Relaxed crystal structures

MoGe3P5 (P4/nmm), relaxed in r2SCAN+rVV10:
{"group": "P4/nmm", "origin": 2, "cell": {"a": 3.588, "c": 22.907}, "sites": [["Mo", "2c", 0.25, 0.25, 0.0745], ["Ge", "2c", 0.25, 0.25, 0.197], ["Ge", "2c", 0.25, 0.25, 0.3357], ["Ge", "2c", 0.25, 0.25, 0.5603], ["P", "2a", 0.75, 0.25, 0], ["P", "2c", 0.25, 0.25, 0.4426], ["P", "2c", 0.25, 0.25, 0.6719], ["P", "2c", 0.25, 0.25, 0.7872], ["P", "2c", 0.25, 0.25, 0.8857]]}

MoGe3P5 (P-3m1), relaxed in r2SCAN+rVV10:
{"group": "P-3m1", "cell": {"a": 3.533, "c": 33.499}, "sites": [["Ge", "2c", 0, 0, 0.0365], ["P", "2d", "1/3", "2/3", 0.0687], ["P", "2d", "2/3", "1/3", 0.1661], ["Ge", "2d", "1/3", "2/3", 0.1982], ["P", "2d", "1/3", "2/3", 0.2674], ["Mo", "2d", "2/3", "1/3", 0.3087], ["P", "2d", "1/3", "2/3", 0.35], ["Ge", "2d", "1/3", "2/3", 0.4192], ["P", "2d", "2/3", "1/3", 0.4513]]}

MoGe3P5 (P-1), relaxed in r2SCAN+rVV10:
{"group": "P-1", "cell": {"a": 6.37, "b": 6.354, "c": 9.508, "alpha": 104.62, "beta": 109.49, "gamma": 105.24}, "sites": [["Mo", "2i", 0.1048, 0.0583, 0.8751], ["P", "2i", 0.091, 0.9902, 0.4166], ["P", "2i", 0.2962, 0.051, 0.1395], ["P", "2i", 0.5095, 0.1964, 0.8624], ["P", "2i", 0.9184, 0.3468, 0.2137], ["P", "2i", 0.1473, 0.4658, 0.9607], ["Ge", "2i", 0.7885, 0.3252, 0.5669], ["Ge", "2i", 0.3641, 0.6265, 0.6861], ["Ge", "2i", 0.5513, 0.726, 0.3712]]}

MoGe3P5 (P21/m), relaxed in r2SCAN+rVV10:
{"group": "P2_1/m", "cell": {"a": 6.227, "b": 3.518, "c": 32.768, "beta": 89.71}, "sites": [["Ge", "2e", 0.7485, 0.25, 0.0369], ["Ge", "2e", 0.2482, 0.75, 0.0377], ["P", "2e", 0.0775, 0.25, 0.07], ["P", "2e", 0.5803, 0.75, 0.0697], ["P", "2e", 0.3941, 0.25, 0.1638], ["P", "2e", 0.9242, 0.75, 0.1675], ["Ge", "2e", 0.5769, 0.75, 0.1923], ["Ge", "2e", 0.078, 0.25, 0.2036], ["P", "2e", 0.5751, 0.75, 0.2622], ["P", "2e", 0.0991, 0.25, 0.2759], ["Mo", "2e", 0.4703, 0.25, 0.3074], ["Mo", "2e", 0.8549, 0.75, 0.3121], ["P", "2e", 0.7498, 0.25, 0.3573], ["P", "2e", 0.2264, 0.75, 0.3437], ["Ge", "2e", 0.7476, 0.25, 0.4272], ["Ge", "2e", 0.2467, 0.75, 0.4161], ["P", "2e", 0.9301, 0.75, 0.4556], ["P", "2e", 0.401, 0.25, 0.4522]]}

MoGe3P5 (P21/m), no spin, relaxed in r2SCAN+rVV10:
{"group": "P2_1/m", "cell": {"a": 6.239, "b": 3.524, "c": 32.662, "beta": 89.97}, "sites": [["Ge", "2e", 0.749, 0.25, 0.038], ["Ge", "2e", 0.2493, 0.75, 0.0369], ["P", "2e", 0.0823, 0.25, 0.0699], ["P", "2e", 0.5787, 0.75, 0.0704], ["P", "2e", 0.7609, 0.25, 0.164], ["P", "2e", 0.2299, 0.75, 0.1671], ["Ge", "2e", 0.5753, 0.75, 0.1919], ["Ge", "2e", 0.0771, 0.25, 0.2035], ["P", "2e", 0.5794, 0.75, 0.2615], ["P", "2e", 0.0984, 0.25, 0.2753], ["Mo", "2e", 0.4727, 0.25, 0.3065], ["Mo", "2e", 0.8569, 0.75, 0.3119], ["P", "2e", 0.7506, 0.25, 0.3569], ["P", "2e", 0.231, 0.75, 0.3432], ["Ge", "2e", 0.7548, 0.25, 0.4265], ["Ge", "2e", 0.253, 0.75, 0.4151], ["P", "2e", 0.5693, 0.75, 0.4543], ["P", "2e", 0.0999, 0.25, 0.4514]]}

MoGe3P5 (P-3), relaxed in r2SCAN+rVV10:
{"group": "P-3", "cell": {"a": 6.44, "c": 39.824}, "sites": [["P", "2c", 0, 0, 0.027], ["P", "6g", 0.4991, -0.0004, 0.0269], ["Mo", "2d", "1/3", "2/3", 0.0647], ["Mo", "6g", 0.8328, 0.6647, 0.0644], ["P", "2c", 0, 0, 0.1012], ["P", "6g", 0.496, -0.0015, 0.1031], ["Ge", "6g", 0.3844, -0.0016, 0.1589], ["P", "2c", 0, 0, 0.1572], ["P", "2d", "1/3", "2/3", 0.1901], ["P", "2d", "2/3", "1/3", 0.1898], ["P", "6g", 0.3302, 0, 0.2642], ["Ge", "2c", 0, 0, 0.2905], ["Ge", "2d", "1/3", "2/3", 0.2893], ["Ge", "2d", "2/3", "1/3", 0.2893], ["Ge", "2c", 0, 0, 0.3523], ["Ge", "2d", "1/3", "2/3", 0.3515], ["Ge", "2d", "2/3", "1/3", 0.3515], ["P", "6g", 0.3348, 0, 0.3771], ["P", "6g", 0.6668, 0, 0.4441], ["Ge", "2c", 0, 0, 0.4693], ["Ge", "2d", "1/3", "2/3", 0.4692], ["Ge", "2d", "2/3", "1/3", 0.4692]]}

MoGe3P5 (P-1), relaxed in r2SCAN+rVV10:
{"group": "P-1", "cell": {"a": 6.415, "b": 6.327, "c": 8.978, "alpha": 80.47, "beta": 110.33, "gamma": 83.32}, "sites": [["Mo", "2i", 0.8304, 0.8637, 0.051], ["P", "2i", 0.3368, 0.4691, 0.0165], ["P", "2i", 0.9231, 0.211, 0.0976], ["P", "2i", 0.5308, 0.9207, 0.1725], ["P", "2i", 0.1048, 0.6466, 0.2913], ["P", "2i", 0.7594, 0.313, 0.4477], ["Ge", "2i", 0.3603, 0.0212, 0.5624], ["Ge", "2i", 0.9459, 0.7125, 0.6473], ["Ge", "2i", 0.5466, 0.4188, 0.7368]]}

MoGe4P4 (P-1), relaxed in r2SCAN+rVV10:
{"group": "P-1", "cell": {"a": 6.416, "b": 6.418, "c": 9.131, "alpha": 79.72, "beta": 110.4, "gamma": 83.96}, "sites": [["Mo", "2i", 0.8354, 0.8816, 0.0393], ["P", "2i", 0.3357, 0.4708, 0.0178], ["P", "2i", 0.9284, 0.2116, 0.1024], ["P", "2i", 0.5324, 0.9205, 0.1759], ["P", "2i", 0.1141, 0.6487, 0.2901], ["Ge", "2i", 0.7647, 0.3095, 0.4475], ["Ge", "2i", 0.3604, 0.0265, 0.5591], ["Ge", "2i", 0.9365, 0.7054, 0.6497], ["Ge", "2i", 0.5455, 0.4171, 0.743]]}

MoGe3P5 (P-1), relaxed in r2SCAN+rVV10:
{"group": "P-1", "cell": {"a": 6.461, "b": 6.35, "c": 9.497, "alpha": 104.42, "beta": 109.77, "gamma": 105.99}, "sites": [["Mo", "2i", 0.0803, 0.0365, 0.8652], ["P", "2i", 0.0956, 0.9986, 0.4165], ["P", "2i", 0.3061, 0.0642, 0.1378], ["Ge", "2i", 0.4946, 0.1954, 0.863], ["P", "2i", 0.9385, 0.3616, 0.2179], ["P", "2i", 0.1358, 0.4564, 0.9579], ["Ge", "2i", 0.7639, 0.3094, 0.5612], ["Ge", "2i", 0.3487, 0.6124, 0.6835], ["P", "2i", 0.5655, 0.7264, 0.3784]]}

MoGe3P5 (P-1), relaxed in r2SCAN+rVV10:
{"group": "P-1", "cell": {"a": 5.433, "b": 7.873, "c": 31.569, "alpha": 93.97, "beta": 98.63, "gamma": 87.7}, "sites": [["Mo", "2i", 0.9306, 0.0737, 0.0456], ["Mo", "2i", 0.7202, 0.4537, 0.0786], ["Mo", "2i", 0.5836, 0.6031, 0.1719], ["Mo", "2i", 0.3692, 0.9798, 0.2], ["P", "2i", 0.1861, 0.1872, 0.9998], ["P", "2i", 0.5839, 0.2541, 0.0166], ["P", "2i", 0.9701, 0.5733, 0.0301], ["P", "2i", 0.3703, 0.6394, 0.0455], ["P", "2i", 0.2818, 0.8862, 0.0785], ["P", "2i", 0.6809, 0.9533, 0.0941], ["P", "2i", 0.0677, 0.2754, 0.1078], ["P", "2i", 0.8365, 0.7143, 0.1247], ["P", "2i", 0.4646, 0.3444, 0.1253], ["P", "2i", 0.2348, 0.7796, 0.1405], ["P", "2i", 0.6174, 0.1017, 0.1542], ["P", "2i", 0.0201, 0.1672, 0.1694], ["P", "2i", 0.94, 0.4145, 0.2027], ["P", "2i", 0.3287, 0.49, 0.2213], ["P", "2i", 0.7073, 0.8203, 0.2361], ["P", "2i", 0.4945, 0.2395, 0.2454], ["P", "2i", 0.1095, 0.8785, 0.2495], ["P", "2i", 0.867, 0.3361, 0.2658], ["P", "2i", 0.67, 0.712, 0.2989], ["P", "2i", 0.4197, 0.3049, 0.3123], ["Ge", "2i", 0.2595, 0.629, 0.2916], ["Ge", "2i", 0.1075, 0.1063, 0.3017], ["Ge", "2i", 0.0382, 0.6013, 0.3629], ["Ge", "2i", 0.7598, 0.8474, 0.3686], ["Ge", "2i", -0.0009, 0.0965, 0.3727], ["Ge", "2i", 0.7587, 0.3562, 0.369], ["Ge", "2i", 0.3057, 0.6058, 0.4339], ["Ge", "2i", 0.3218, 0.1125, 0.435], ["Ge", "2i", 0.5607, 0.8505, 0.4334], ["Ge", "2i", 0.5763, 0.3603, 0.4356], ["Ge", "2i", 0.1229, 0.6238, 0.4996], ["Ge", "2i", 0.1331, 0.1219, 0.5011]]}

MoGe3P5 (P63/mmc), relaxed in r2SCAN+rVV10:
{"group": "P6_3/mmc", "cell": {"a": 3.535, "c": 66.248}, "sites": [["P", "4f", "1/3", "2/3", 0.0235], ["Ge", "4e", 0, 0, 0.0397], ["P", "4e", 0, 0, 0.0747], ["Mo", "4f", "1/3", "2/3", 0.0956], ["P", "4e", 0, 0, 0.1164], ["Ge", "4e", 0, 0, 0.1514], ["P", "4f", "1/3", "2/3", 0.1676], ["P", "4f", "2/3", "1/3", 0.2151], ["Ge", "4e", 0, 0, 0.2314]]}

MoGe3P5 (P-3m1), relaxed in r2SCAN+rVV10:
{"group": "P-3m1", "cell": {"a": 3.535, "c": 33.157}, "sites": [["P", "2c", 0, 0, 0.0326], ["Mo", "2d", "1/3", "2/3", 0.074], ["P", "2c", 0, 0, 0.1157], ["Ge", "2c", 0, 0, 0.1857], ["P", "2d", "1/3", "2/3", 0.218], ["P", "2d", "2/3", "1/3", 0.3126], ["Ge", "2c", 0, 0, 0.3452], ["Ge", "2c", 0, 0, 0.4194], ["P", "2d", "2/3", "1/3", 0.452]]}

MoP2 (P63/mmc), relaxed in r2SCAN+rVV10:
{"group": "P6_3/mmc", "cell": {"a": 3.352, "c": 10.073}, "sites": [["Mo", "2c", "1/3", "2/3", 0.25], ["P", "4e", 0, 0, 0.1068]]}

MoGe3P5 (P63/mmc), relaxed in r2SCAN:
{"group": "P6_3/mmc", "cell": {"a": 3.544, "c": 68.425}, "sites": [["P", "4f", "1/3", "2/3", 0.0253], ["Ge", "4e", 0, 0, 0.0409], ["P", "4e", 0, 0, 0.0749], ["Mo", "4f", "1/3", "2/3", 0.0951], ["P", "4e", 0, 0, 0.1153], ["Ge", "4e", 0, 0, 0.1493], ["P", "4f", "1/3", "2/3", 0.1649], ["P", "4f", "2/3", "1/3", 0.2162], ["Ge", "4e", 0, 0, 0.232]]}

MoGe3P5 (P-1), relaxed in r2SCAN:
{"group": "P-1", "cell": {"a": 6.387, "b": 6.368, "c": 9.543, "alpha": 104.63, "beta": 109.55, "gamma": 105.19}, "sites": [["Mo", "2i", 0.1044, 0.0581, 0.875], ["P", "2i", 0.0915, 0.9902, 0.4173], ["P", "2i", 0.2956, 0.0507, 0.1388], ["P", "2i", 0.5103, 0.1966, 0.8627], ["P", "2i", 0.9182, 0.347, 0.214], ["P", "2i", 0.1467, 0.4655, 0.9603], ["Ge", "2i", 0.7878, 0.3253, 0.5671], ["Ge", "2i", 0.3644, 0.6274, 0.6862], ["Ge", "2i", 0.5514, 0.7255, 0.3706]]}

MoGe3P5 (P23), relaxed in r2SCAN+rVV10:
{"group": "P23", "cell": {"a": 10.627}, "sites": [["Mo", "1a", 0, 0, 0], ["Mo", "1b", 0.5, 0.5, 0.5], ["Mo", "6g", 0.2382, 0, 0.5], ["Ge", "4e", 0.1389, 0.1389, 0.1389], ["Ge", "4e", 0.6437, 0.6437, 0.6437], ["Ge", "4e", 0.8608, 0.8608, 0.8608], ["Ge", "12j", 0.1408, 0.3625, 0.3909], ["P", "4e", 0.3648, 0.3648, 0.3648], ["P", "12j", 0.103, 0.1464, 0.6378], ["P", "12j", 0.1068, 0.1408, 0.3613], ["P", "12j", 0.131, 0.3582, 0.6154]]}
